Relaxed point defects in SnV2O6 (P-31m)

Each is one defect in a periodic cell, named by the atoms that it adds and removes. Nearby atoms may have rearranged, and its site needn't be the most stable one. Unless it was free, the lattice is the bulk crystal's, which may come from another functional.

One O vacancy (O47Sn8V16, net moment 16 μB), relaxed in r2SCAN:
71
Lattice="4.8643 -8.4253 0.1092 -9.7554 -0.0154 -0.0546 2.3814 -4.1247 -9.0345" pbc="T T T"
Sn 7.191 -12.455 -8.87
O -3.322 -5.601 -7.9
O -5.563 -4.13 -7.901
O -0.733 -4.111 -7.862
O -0.964 -9.861 -7.808
O 4.008 -9.856 -7.786
O -3.224 -8.414 -7.84
O 1.621 -8.365 -7.846
O -0.914 -6.961 -7.798
O 4 -6.929 -7.773
O 1.467 -5.688 -7.846
O 1.594 -11.129 -7.744
V 2.417 -9.722 -6.757
V -2.544 -6.969 -6.812
V 2.363 -7.021 -6.753
V -4.856 -5.573 -6.808
V 0.01 -5.591 -6.789
V -0.054 -11.245 -6.734
V -2.361 -9.623 -6.594
V 4.623 -11.208 -6.539
O -1.625 -5.605 -5.769
O 3.239 -5.611 -5.765
O 0.753 -4.134 -5.784
O -6.552 -2.735 -5.838
O 5.709 -9.888 -5.749
O 0.775 -9.836 -5.714
O -4.051 -6.971 -5.698
O 0.816 -6.947 -5.66
O -4.147 -4.195 -5.715
O -1.663 -2.721 -5.659
O -1.703 -8.361 -5.604
O 3.172 -8.418 -5.643
Sn -2.496 -4.253 -4.475
Sn 2.419 -4.191 -4.539
Sn 0.041 -8.405 -4.42
Sn 4.833 -8.372 -4.426
O -5.651 -4.176 -3.387
O -0.882 -9.858 -3.279
O 4.04 -9.883 -3.261
O -3.216 -8.456 -3.316
O 1.709 -8.412 -3.27
O -0.875 -6.951 -3.262
O -3.325 -5.701 -3.325
O 1.551 -5.635 -3.332
O -0.777 -4.18 -3.334
O 1.595 -2.762 -3.317
O -3.299 -2.733 -3.317
O 4.004 -6.935 -3.222
V -4.856 -5.552 -2.274
V -4.968 -2.798 -2.302
V -2.362 -1.452 -2.254
V -7.349 -1.416 -2.301
V -2.453 -7.121 -2.199
V 2.345 -7.011 -2.22
V 0.016 -5.537 -2.248
V 0.009 -2.784 -2.246
O -4.048 -1.475 -1.259
O 3.083 -8.475 -1.182
O -3.958 -6.923 -1.237
O -1.59 -5.673 -1.204
O 3.298 -5.712 -1.154
O -4.157 -4.222 -1.191
O 0.775 -4.202 -1.161
O -6.504 -2.787 -1.215
O -1.611 -2.785 -1.183
O 0.798 -1.383 -1.196
O -1.674 -8.438 -1.129
O 0.844 -6.951 -1.137
Sn -2.47 -4.268 0.005
Sn 0.041 -8.435 0.059
Sn 2.452 -4.247 0.055
